Relaxed structures from a DFT study of Be on In's site in In2O3 (Ia-3)

They can include metastable forms and reference structures, such as a clean host or a free molecule. Learned potentials proposed many of the starting structures, and made any amorphous part.

The perfect supercell (64 In and 96 O atoms), relaxed in HISS:
160
Lattice="0 -10.157 -10.157 0 -10.157 10.157 -10.157 0 10.157" pbc="T T T"
In -2.198 -10.157 -7.618
In 0 -7.618 -7.276
O -0.972 -11.574 -6.424
O -1.417 -8.811 -6.051
In -2.539 -12.355 -5.078
In 0 -10.157 -5.078
In 0 -5.078 -5.078
O -1.417 -13.889 -4.106
O -3.661 -8.811 -4.106
O -4.106 -11.574 -3.733
O -1.346 -11.129 -3.661
O -0.972 -6.496 -3.733
In 0 -12.696 -2.881
In -2.198 -15.235 -2.539
In -2.881 -10.157 -2.539
In -2.198 -5.078 -2.539
In 0 -17.775 -2.198
In -5.078 -12.696 -2.198
In 0 -7.618 -2.198
O -3.733 -14.263 -1.417
O -6.424 -11.129 -1.417
O -1.346 -9.185 -1.417
O -0.972 -13.818 -1.346
O -4.106 -8.74 -1.346
O -0.972 -3.661 -1.346
O -1.417 -16.581 -0.972
O -3.661 -11.503 -0.972
O -1.417 -6.424 -0.972
In 0 -15.235 0
In -2.539 -13.037 0
In -7.618 -12.355 0
In -5.078 -10.157 0
In 0 -10.157 0
In -2.539 -7.959 0
In -5.078 -5.078 0
In 0 -5.078 0
In -2.539 -2.881 0
In 0 0 0
O -3.661 -16.581 0.972
O -1.417 -11.503 0.972
O -6.496 -8.811 0.972
O -3.661 -6.424 0.972
O -1.417 -1.346 0.972
O -0.972 -18.897 1.346
O -4.106 -13.818 1.346
O -6.051 -11.574 1.346
O -0.972 -8.74 1.346
O -4.106 -3.661 1.346
O -1.346 -14.263 1.417
O -8.811 -11.129 1.417
O -3.733 -9.185 1.417
O -6.424 -6.051 1.417
O -1.346 -4.106 1.417
In 0 -12.696 2.198
In -5.078 -7.618 2.198
In 0 -2.539 2.198
In -2.881 -15.235 2.539
In -7.276 -10.157 2.539
In -2.198 -10.157 2.539
In -2.881 -5.078 2.539
In -5.078 -12.696 2.881
In 0 -7.618 2.881
In -5.078 -2.539 2.881
O -4.106 -16.653 3.733
O -1.346 -16.208 3.661
O -6.424 -14.263 3.661
O -9.185 -13.818 3.733
O -0.972 -11.574 3.733
O -3.733 -11.129 3.661
O -8.811 -9.185 3.661
O -6.051 -8.74 3.733
O -4.106 -6.496 3.733
O -1.346 -6.051 3.661
O -6.424 -4.106 3.661
O -3.733 -0.972 3.661
O -3.661 -13.889 4.106
O -6.496 -11.503 4.106
O -1.417 -8.811 4.106
O -8.74 -6.424 4.106
O -3.661 -3.733 4.106
In -2.539 -17.433 5.078
In -5.078 -15.235 5.078
In -7.618 -13.037 5.078
In -2.539 -12.355 5.078
In -5.078 -10.157 5.078
In 0 -10.157 5.078
In -7.618 -7.959 5.078
In -2.539 -7.276 5.078
In -5.078 -5.078 5.078
In 0 -5.078 5.078
In -7.618 -2.881 5.078
In -5.078 0 5.078
O -6.496 -16.581 6.051
O -1.417 -13.889 6.051
O -8.74 -11.503 6.051
O -3.661 -8.811 6.051
O -6.496 -6.424 6.051
O -6.051 -13.818 6.424
O -4.106 -11.574 6.424
O -9.185 -8.74 6.424
O -0.972 -6.496 6.424
O -6.051 -3.661 6.424
O -6.424 -19.342 6.496
O -3.733 -16.208 6.496
O -8.811 -14.263 6.496
O -1.346 -11.129 6.496
O -6.424 -9.185 6.496
O -3.733 -6.051 6.496
O -8.811 -4.106 6.496
In -5.078 -17.775 7.276
In 0 -12.696 7.276
In -5.078 -7.618 7.276
In -7.276 -15.235 7.618
In -7.959 -10.157 7.618
In -2.881 -10.157 7.618
In -7.276 -5.078 7.618
In -5.078 -12.696 7.959
O -8.811 -16.208 8.74
O -3.733 -14.263 8.74
O -6.424 -11.129 8.74
O -1.346 -9.185 8.74
O -8.811 -6.051 8.74
O -6.051 -16.653 8.811
O -9.185 -11.574 8.811
O -4.106 -8.74 8.811
O -6.051 -6.496 8.811
O -9.185 -1.417 8.811
O -8.74 -18.968 9.185
O -6.496 -13.889 9.185
O -3.661 -11.503 9.185
O -8.74 -8.811 9.185
O -6.496 -3.733 9.185
In -7.618 -17.433 10.157
In -7.618 -12.355 10.157
In -5.078 -10.157 10.157
In -2.539 -7.959 10.157
In -7.618 -7.276 10.157
In -5.078 -5.078 10.157
O -8.74 -13.889 11.129
O -6.496 -8.811 11.129
O -8.74 -3.733 11.129
O -9.185 -16.653 11.503
O -6.051 -11.574 11.503
O -9.185 -6.496 11.503
O -8.811 -11.129 11.574
O -3.733 -9.185 11.574
O -6.424 -6.051 11.574
In -5.078 -7.618 12.355
In -7.959 -15.235 12.696
In -7.276 -10.157 12.696
In -7.959 -5.078 12.696
O -8.811 -9.185 13.818
O -9.185 -13.818 13.889
O -6.051 -8.74 13.889
O -6.496 -11.503 14.263
O -8.74 -6.424 14.263
In -7.618 -7.959 15.235
O -8.74 -11.503 16.208
O -9.185 -8.74 16.581
In -7.959 -10.157 17.775

The perfect supercell (64 In and 96 O atoms), relaxed in r2SCAN:
160
Lattice="0 -10.157 -10.157 0 -10.157 10.157 -10.157 0 10.157" pbc="T T T"
In -2.195 -10.157 -7.618
In 0 -7.618 -7.273
O -0.969 -11.58 -6.421
O -1.423 -8.815 -6.047
In -2.539 -12.351 -5.078
In 0 -10.157 -5.078
In 0 -5.078 -5.078
O -1.423 -13.893 -4.11
O -3.655 -8.815 -4.11
O -4.11 -11.58 -3.736
O -1.342 -11.126 -3.655
O -0.969 -6.502 -3.736
In 0 -12.696 -2.884
In -2.195 -15.235 -2.539
In -2.884 -10.157 -2.539
In -2.195 -5.078 -2.539
In 0 -17.775 -2.195
In -5.078 -12.696 -2.195
In 0 -7.618 -2.195
O -3.736 -14.267 -1.423
O -6.421 -11.126 -1.423
O -1.342 -9.188 -1.423
O -0.969 -13.812 -1.342
O -4.11 -8.734 -1.342
O -0.969 -3.655 -1.342
O -1.423 -16.578 -0.969
O -3.655 -11.499 -0.969
O -1.423 -6.421 -0.969
In 0 -15.235 0
In -2.539 -13.041 0
In -7.618 -12.351 0
In -5.078 -10.157 0
In 0 -10.157 0
In -2.539 -7.962 0
In -5.078 -5.078 0
In 0 -5.078 0
In -2.539 -2.884 0
In 0 0 0
O -3.655 -16.578 0.969
O -1.423 -11.499 0.969
O -6.502 -8.815 0.969
O -3.655 -6.421 0.969
O -1.423 -1.342 0.969
O -0.969 -18.891 1.342
O -4.11 -13.812 1.342
O -6.047 -11.58 1.342
O -0.969 -8.734 1.342
O -4.11 -3.655 1.342
O -1.342 -14.267 1.423
O -8.815 -11.126 1.423
O -3.736 -9.188 1.423
O -6.421 -6.047 1.423
O -1.342 -4.11 1.423
In 0 -12.696 2.195
In -5.078 -7.618 2.195
In 0 -2.539 2.195
In -2.884 -15.235 2.539
In -7.273 -10.157 2.539
In -2.195 -10.157 2.539
In -2.884 -5.078 2.539
In -5.078 -12.696 2.884
In 0 -7.618 2.884
In -5.078 -2.539 2.884
O -4.11 -16.659 3.736
O -1.342 -16.204 3.655
O -6.421 -14.267 3.655
O -9.188 -13.812 3.736
O -0.969 -11.58 3.736
O -3.736 -11.126 3.655
O -8.815 -9.188 3.655
O -6.047 -8.734 3.736
O -4.11 -6.502 3.736
O -1.342 -6.047 3.655
O -6.421 -4.11 3.655
O -3.736 -0.969 3.655
O -3.655 -13.893 4.11
O -6.502 -11.499 4.11
O -1.423 -8.815 4.11
O -8.734 -6.421 4.11
O -3.655 -3.736 4.11
In -2.539 -17.43 5.078
In -5.078 -15.235 5.078
In -7.618 -13.041 5.078
In -2.539 -12.351 5.078
In -5.078 -10.157 5.078
In 0 -10.157 5.078
In -7.618 -7.962 5.078
In -2.539 -7.273 5.078
In -5.078 -5.078 5.078
In 0 -5.078 5.078
In -7.618 -2.884 5.078
In -5.078 0 5.078
O -6.502 -16.578 6.047
O -1.423 -13.893 6.047
O -8.734 -11.499 6.047
O -3.655 -8.815 6.047
O -6.502 -6.421 6.047
O -6.047 -13.812 6.421
O -4.11 -11.58 6.421
O -9.188 -8.734 6.421
O -0.969 -6.502 6.421
O -6.047 -3.655 6.421
O -6.421 -19.345 6.502
O -3.736 -16.204 6.502
O -8.815 -14.267 6.502
O -1.342 -11.126 6.502
O -6.421 -9.188 6.502
O -3.736 -6.047 6.502
O -8.815 -4.11 6.502
In -5.078 -17.775 7.273
In 0 -12.696 7.273
In -5.078 -7.618 7.273
In -7.273 -15.235 7.618
In -7.962 -10.157 7.618
In -2.884 -10.157 7.618
In -7.273 -5.078 7.618
In -5.078 -12.696 7.962
O -8.815 -16.204 8.734
O -3.736 -14.267 8.734
O -6.421 -11.126 8.734
O -1.342 -9.188 8.734
O -8.815 -6.047 8.734
O -6.047 -16.659 8.815
O -9.188 -11.58 8.815
O -4.11 -8.734 8.815
O -6.047 -6.502 8.815
O -9.188 -1.423 8.815
O -8.734 -18.972 9.188
O -6.502 -13.893 9.188
O -3.655 -11.499 9.188
O -8.734 -8.815 9.188
O -6.502 -3.736 9.188
In -7.618 -17.43 10.157
In -7.618 -12.351 10.157
In -5.078 -10.157 10.157
In -2.539 -7.962 10.157
In -7.618 -7.273 10.157
In -5.078 -5.078 10.157
O -8.734 -13.893 11.126
O -6.502 -8.815 11.126
O -8.734 -3.736 11.126
O -9.188 -16.659 11.499
O -6.047 -11.58 11.499
O -9.188 -6.502 11.499
O -8.815 -11.126 11.58
O -3.736 -9.188 11.58
O -6.421 -6.047 11.58
In -5.078 -7.618 12.351
In -7.962 -15.235 12.696
In -7.273 -10.157 12.696
In -7.962 -5.078 12.696
O -8.815 -9.188 13.812
O -9.188 -13.812 13.893
O -6.047 -8.734 13.893
O -6.502 -11.499 14.267
O -8.734 -6.421 14.267
In -7.618 -7.962 15.235
O -8.734 -11.499 16.204
O -9.188 -8.734 16.578
In -7.962 -10.157 17.775

A periodic cell (1 Be, 63 In and 96 O atoms, charge -1), relaxed in HSE06:
160
Lattice="0 -10.157 -10.157 0 -10.157 10.157 -10.157 0 10.157" pbc="T T T"
In -2.186 -10.173 -7.637
In -0.002 -7.623 -7.276
O -0.947 -11.589 -6.432
O -1.415 -8.814 -6.075
In -2.545 -12.353 -5.085
In -0.004 -10.158 -5.085
O -1.433 -13.89 -4.101
O -3.606 -8.816 -4.114
O -4.085 -11.601 -3.741
O -1.336 -11.123 -3.666
O -0.999 -6.485 -3.733
In -0.012 -12.686 -2.879
In -2.894 -10.15 -2.551
In -2.219 -5.082 -2.551
In -2.209 -15.232 -2.528
In -5.079 -12.685 -2.196
In -0.015 -7.619 -2.194
O -3.74 -14.265 -1.409
O -6.427 -11.162 -1.371
O -1.339 -9.192 -1.425
O -0.97 -3.654 -1.353
O -0.978 -13.809 -1.336
O -4.098 -8.729 -1.328
O -1.411 -16.575 -0.973
O -3.651 -11.501 -0.969
O -1.424 -6.415 -0.971
In -0.01 -15.231 0.015
In -2.541 -13.034 0.01
In -7.616 -12.358 0.001
In -5.074 -10.161 -0.001
In -2.542 -7.969 -0.001
In -5.078 -5.086 -0.007
In -2.535 -2.884 -0.008
O -3.651 -16.589 0.973
O -1.418 -11.494 0.973
O -6.509 -8.817 0.967
O -3.66 -6.425 0.969
O -1.401 -1.351 0.951
O -0.941 -18.902 1.321
O -0.987 -8.719 1.341
O -4.103 -3.664 1.334
O -1.347 -14.258 1.434
O -4.112 -13.818 1.351
O -6.042 -11.582 1.37
O -8.807 -11.128 1.415
O -3.742 -9.193 1.437
O -6.423 -6.056 1.415
O -1.343 -4.111 1.417
In -5.079 -7.626 2.191
In -7.269 -10.167 2.541
In -2.881 -5.086 2.536
In -2.896 -15.23 2.551
In -2.177 -10.145 2.553
In -5.075 -12.705 2.903
In -5.079 -2.537 2.878
O -3.705 -1.002 3.644
O -4.116 -16.652 3.735
O -1.351 -16.205 3.663
O -6.441 -14.288 3.673
O -9.189 -13.856 3.733
O -0.962 -11.574 3.733
O -3.732 -11.123 3.658
O -8.807 -9.189 3.658
O -6.053 -8.743 3.734
O -4.111 -6.508 3.732
O -1.334 -6.055 3.652
O -6.423 -4.13 3.656
O -3.68 -13.898 4.127
O -6.5 -11.519 4.124
O -1.429 -8.809 4.142
O -8.75 -6.421 4.116
O -3.656 -3.753 4.101
In -2.555 -17.436 5.071
In -5.148 -15.307 5.069
In -0.009 -15.222 5.079
In -7.631 -13.055 5.089
In -2.521 -12.339 5.059
In -5.08 -10.162 5.078
In -7.623 -7.963 5.078
In -2.55 -7.271 5.075
In -5.084 -5.078 5.075
In -0.027 -5.079 5.087
In -7.617 -2.872 5.081
Be -8.025 -17.482 5.453
O -6.74 -16.692 6.042
O -8.735 -11.499 6.039
O -3.675 -8.811 6.039
O -6.512 -6.422 6.049
O -1.427 -13.876 6.055
O -6.058 -13.866 6.421
O -4.095 -11.586 6.414
O -9.198 -8.728 6.418
O -1.005 -6.492 6.432
O -6.055 -3.66 6.427
O -3.817 -16.226 6.5
O -8.833 -14.256 6.512
O -1.303 -11.074 6.465
O -6.432 -9.188 6.496
O -3.748 -6.046 6.499
O -8.819 -4.077 6.502
O -6.219 -19.506 6.653
In -5.144 -17.828 7.247
In -0.003 -12.655 7.272
In -5.085 -7.619 7.271
In -7.29 -15.249 7.624
In -7.97 -10.157 7.618
In -2.865 -10.15 7.595
In -7.276 -5.071 7.622
In -10.115 -17.752 7.919
In -5.075 -12.708 7.945
O -3.736 -14.269 8.728
O -6.414 -11.14 8.708
O -1.306 -9.167 8.689
O -8.817 -6.047 8.746
O -6.052 -16.657 8.8
O -8.82 -16.189 8.761
O -9.185 -11.571 8.801
O -4.087 -8.738 8.789
O -6.05 -6.498 8.807
O -9.17 -1.398 8.794
O -8.719 -18.965 9.132
O -6.495 -13.894 9.182
O -3.641 -11.506 9.16
O -8.745 -8.802 9.18
O -6.5 -3.749 9.191
In -5.069 -10.166 10.14
In -2.519 -7.965 10.137
In -7.616 -17.43 10.152
In -7.605 -12.351 10.157
In -10.148 -10.148 10.172
In -7.613 -7.273 10.16
In -10.155 -5.077 10.162
In -5.081 -5.086 10.166
O -8.732 -13.904 11.131
O -6.485 -8.814 11.057
O -8.729 -3.744 11.138
O -9.184 -16.664 11.506
O -6.032 -11.58 11.486
O -8.785 -11.154 11.536
O -3.686 -9.207 11.519
O -9.177 -6.493 11.549
O -6.42 -6.057 11.586
In -5.064 -7.656 12.341
In -10.144 -2.549 12.343
In -10.141 -12.675 12.351
In -7.963 -15.238 12.698
In -7.258 -10.119 12.72
In -7.963 -5.131 12.739
In -10.115 -7.652 13.081
O -8.927 -9.29 13.634
O -5.899 -8.872 13.768
O -9.186 -13.81 13.899
O -6.496 -11.548 14.262
O -8.728 -6.499 14.433
In -10.055 -10.085 15.196
In -5.095 -10.139 15.218
O -8.721 -11.433 16.218
O -8.944 -8.425 16.445
In -7.884 -10.095 17.728
In -10.138 -10.156 20.284
